Relaxed structures: P-43m Cu3VS4(110) on I-42d CuGaSe2(110)

2 cells of Cu3VS4(110) on 2 of CuGaSe2(110), with [1-10] along [1-10]; the film is strained by +4.7% and +3.3% in the plane and −2.8% along its normal. The learned potential PET-MAD placed the film on the substrate, for up to three pairs of terminations. DFT then relaxed up to 6 Å on each side of the interface, with the rest of the substrate held and the rest of the film rigid, and the same atoms of each slab alone.

The interface (60 Cu, 24 Ga, 48 S, 48 Se and 12 V atoms), relaxed in r2SCAN+rVV10:
192
Lattice="4.6083 6.4309 0 -8.9742 6.4309 0 0 0 60.48" pbc="T T F"
Se -3.401 2.473 7.248
Se -5.584 8.904 7.248
Se -7.938 5.701 7.589
Se -1.146 5.7 7.589
Cu -1.494 3.41 8.193
Ga -5.898 6.819 8.168
Ga 0.893 6.819 8.168
Cu -3.676 9.841 8.193
Cu -6.474 9.459 9.389
Cu 0.317 9.459 9.389
Se 0.098 2.423 9.602
Se -4.485 5.522 9.598
Se 2.306 5.522 9.598
Ga -2.25 6.434 9.587
Ga 4.541 6.435 9.587
Se -2.085 8.853 9.602
Cu -5.586 6.423 11.543
Cu 1.205 6.423 11.543
Se -5.537 8.832 11.533
Se 1.254 8.832 11.533
Ga -1.067 3.226 11.558
Se -7.863 5.647 11.577
Se -1.071 5.647 11.577
Ga -3.25 9.657 11.558
Cu 0 0 13.536
Ga -4.487 3.215 13.536
Ga 2.304 3.215 13.536
Se -4.448 5.639 13.521
Se 2.343 5.639 13.521
Cu -2.183 6.431 13.536
Se 0.021 2.399 13.552
Se -2.161 8.83 13.552
Se -3.356 2.424 15.529
Cu -1.091 3.215 15.514
Se -1.07 5.615 15.499
Ga -5.579 6.431 15.514
Ga 1.213 6.431 15.514
Se -5.539 8.855 15.529
Cu -3.274 9.646 15.514
Se -3.253 12.045 15.499
Ga 0 0 17.492
Se 0.039 2.424 17.477
Cu -4.487 3.215 17.492
Cu 2.304 3.215 17.492
Se -4.466 5.615 17.507
Se 2.326 5.615 17.507
Ga -2.183 6.431 17.492
Se -2.144 8.855 17.477
Ga -1.091 3.215 19.47
Se -7.843 5.639 19.485
Se -1.052 5.639 19.485
Cu -5.579 6.431 19.47
Cu 1.213 6.431 19.47
Se -5.557 8.83 19.454
Se 1.234 8.83 19.454
Ga -3.274 9.646 19.47
Cu 0 0 21.448
Ga -4.487 3.215 21.448
Ga 2.304 3.215 21.448
Se -4.448 5.639 21.432
Se 2.343 5.639 21.432
Cu -2.183 6.431 21.448
Se 0.021 2.399 21.463
Se -2.161 8.83 21.463
Se -3.356 2.424 23.441
Cu -1.091 3.215 23.426
Se -1.07 5.615 23.41
Ga -5.579 6.431 23.426
Ga 1.213 6.431 23.426
Se -5.539 8.855 23.441
Cu -3.274 9.646 23.426
Se -3.253 12.045 23.41
Ga 0.003 0.018 25.394
Se 0.025 2.44 25.395
Se -4.453 5.603 25.419
Se 2.332 5.605 25.409
Ga -2.173 6.421 25.409
Se -2.15 8.846 25.374
Cu -6.675 9.63 25.416
Cu 0.122 9.628 25.419
Se -7.78 5.6 27.335
Ga -3.389 9.608 27.321
Ga -1.052 3.229 27.433
Se -1.064 5.655 27.424
Cu 1.204 6.382 27.37
Se -5.617 8.709 27.369
Se 1.259 8.808 27.374
Cu -5.419 6.241 27.538
Ga -4.74 3.716 28.77
Cu -0.18 0.269 28.858
Ga 2.216 3.319 29.25
Se 2.376 5.701 29.319
Se -2.137 8.839 29.256
Cu -2.302 6.335 29.378
Se -0.042 2.499 29.49
Se -4.58 5.786 29.703
Cu 1.004 6.019 31.141
Cu -3.47 9.305 31.101
S -1.198 5.786 31.313
S -5.678 9.041 31.27
S -0.186 2.821 33.081
Cu 2.045 3.385 33.132
V -0.204 4.983 33.117
S 1.915 5.676 33.141
S -4.645 6.056 33.111
Cu -2.415 6.615 33.146
V -4.672 8.196 33.102
S -2.567 8.91 33.1
Cu -1.372 3.399 34.931
S -1.246 5.733 34.919
Cu -5.85 6.636 34.941
S -5.716 8.96 34.88
Cu -3.58 9.868 34.919
S -8.017 5.753 34.971
Cu 0.893 6.631 34.952
S 1.074 8.949 34.973
S -0.399 2.468 36.769
S -4.884 5.683 36.772
S 2.122 5.994 36.767
Cu 4.361 6.591 36.763
V 2.12 8.198 36.763
S -2.371 9.216 36.753
Cu -0.128 9.803 36.757
V -2.367 11.419 36.76
S 1.067 8.954 38.548
S -3.42 12.169 38.548
Cu -1.387 3.407 38.598
S -1.24 5.736 38.649
Cu -5.874 6.622 38.598
Cu 0.915 6.627 38.598
S -5.728 8.952 38.649
Cu -3.572 9.842 38.598
S -0.188 2.776 40.435
Cu 2.046 3.375 40.436
V -0.185 4.984 40.433
S 1.907 5.69 40.432
S -4.675 5.991 40.435
Cu -2.441 6.59 40.436
V -4.672 8.199 40.433
S -2.58 8.906 40.432
S -1.237 5.738 42.219
S -5.724 8.954 42.219
Cu -1.389 3.411 42.269
Cu -5.877 6.627 42.269
Cu 0.918 6.622 42.269
S 1.064 8.952 42.32
Cu -3.57 9.838 42.269
S -3.423 12.167 42.32
S -0.397 2.475 44.103
S -4.884 5.69 44.103
S 2.116 5.991 44.107
Cu 4.35 6.59 44.108
V 2.119 8.199 44.104
S -2.371 9.207 44.107
Cu -0.137 9.806 44.108
V -2.368 11.415 44.104
Cu -1.387 3.407 45.941
Cu -5.874 6.622 45.941
Cu 0.915 6.627 45.94
S 1.067 8.954 45.89
Cu -3.572 9.842 45.94
S -3.42 12.169 45.89
S -1.24 5.736 45.991
S -5.728 8.952 45.991
S -0.188 2.776 47.778
Cu 2.046 3.375 47.779
V -0.185 4.984 47.775
S 1.907 5.69 47.775
S -4.675 5.991 47.778
Cu -2.441 6.59 47.779
V -4.672 8.199 47.775
S -2.58 8.906 47.775
Cu -1.419 3.423 49.604
S -1.235 5.739 49.564
Cu -5.906 6.638 49.604
Cu 0.941 6.586 49.638
S -5.722 8.955 49.564
Cu -3.546 9.801 49.638
S 1.06 8.915 49.656
S -3.427 12.131 49.656
Cu -0.238 0.179 51.427
S -0.335 2.5 51.397
Cu -4.725 3.394 51.427
S -4.823 5.715 51.397
S 2.126 6.043 51.511
V 2.11 8.185 51.457
S -2.361 9.258 51.511
V -2.377 11.4 51.457
Cu -1.545 3.534 52.885
Cu -6.032 6.75 52.885
S -3.503 2.653 53.225
S -7.99 5.868 53.225

The strained slab of P-43m Cu3VS4(110) alone (36 Cu, 48 S and 12 V atoms), relaxed in r2SCAN+rVV10:
96
Lattice="4.6083 6.4309 0 -8.9742 6.4309 0 0 0 35.84" pbc="T T F"
S -1.228 5.855 6.976
S -5.71 9.08 6.978
Cu 0.782 6.628 7.191
Cu -3.701 9.856 7.202
S -0.168 2.832 8.686
V -0.205 4.985 8.747
S -4.658 6.049 8.682
V -4.691 8.203 8.747
Cu 2.058 3.402 8.783
S 1.942 5.731 8.798
Cu -2.43 6.614 8.78
S -2.543 8.944 8.801
Cu -1.362 3.372 10.548
Cu -5.849 6.587 10.546
S -1.249 5.706 10.555
Cu 0.879 6.622 10.611
S -5.735 8.921 10.556
S 1.069 8.945 10.623
Cu -3.606 9.835 10.613
S -3.419 12.16 10.623
S -0.405 2.464 12.412
S -4.892 5.68 12.411
S 2.115 5.992 12.421
Cu 4.358 6.587 12.409
V 2.115 8.198 12.413
S -2.37 9.208 12.422
Cu -0.128 9.804 12.41
V -2.371 11.413 12.413
Cu -1.392 3.403 14.249
Cu -5.879 6.619 14.249
Cu 0.909 6.623 14.248
S 1.061 8.95 14.198
Cu -3.578 9.839 14.248
S -3.426 12.166 14.198
S -1.246 5.733 14.3
S -5.733 8.948 14.3
S -0.194 2.772 16.086
Cu 2.041 3.371 16.087
V -0.19 4.98 16.084
S 1.902 5.687 16.083
S -4.681 5.988 16.086
Cu -2.447 6.587 16.087
V -4.677 8.196 16.084
S -2.585 8.902 16.083
Cu -1.395 3.408 17.919
S -1.243 5.735 17.869
Cu -5.882 6.623 17.919
Cu 0.912 6.619 17.92
S -5.73 8.95 17.869
Cu -3.575 9.834 17.92
S 1.058 8.948 17.971
S -3.429 12.164 17.971
S -0.402 2.471 19.754
S -4.889 5.687 19.754
S 2.111 5.988 19.757
Cu 4.345 6.587 19.758
V 2.114 8.196 19.755
S -2.377 9.203 19.757
Cu -0.142 9.802 19.758
V -2.373 11.411 19.755
S 1.061 8.95 21.541
S -3.426 12.166 21.541
Cu -1.392 3.403 21.591
S -1.246 5.733 21.642
Cu -5.879 6.619 21.591
Cu 0.909 6.623 21.591
S -5.733 8.948 21.642
Cu -3.578 9.839 21.591
S -0.194 2.772 23.429
Cu 2.041 3.371 23.43
V -0.19 4.98 23.426
S 1.902 5.687 23.425
S -4.681 5.988 23.429
Cu -2.447 6.587 23.43
V -4.677 8.196 23.426
S -2.585 8.902 23.425
S -1.24 5.736 25.214
S -5.727 8.951 25.214
Cu -1.424 3.42 25.255
Cu -5.911 6.635 25.255
Cu 0.935 6.582 25.288
S 1.054 8.912 25.307
Cu -3.552 9.797 25.288
S -3.433 12.127 25.307
S -0.341 2.497 27.048
S -4.828 5.712 27.048
Cu -0.243 0.175 27.077
Cu -4.731 3.391 27.077
V 2.105 8.182 27.108
V -2.382 11.397 27.108
S 2.12 6.04 27.161
S -2.367 9.255 27.161
Cu -1.55 3.531 28.536
Cu -6.037 6.747 28.536
S -3.508 2.649 28.876
S -7.995 5.865 28.876
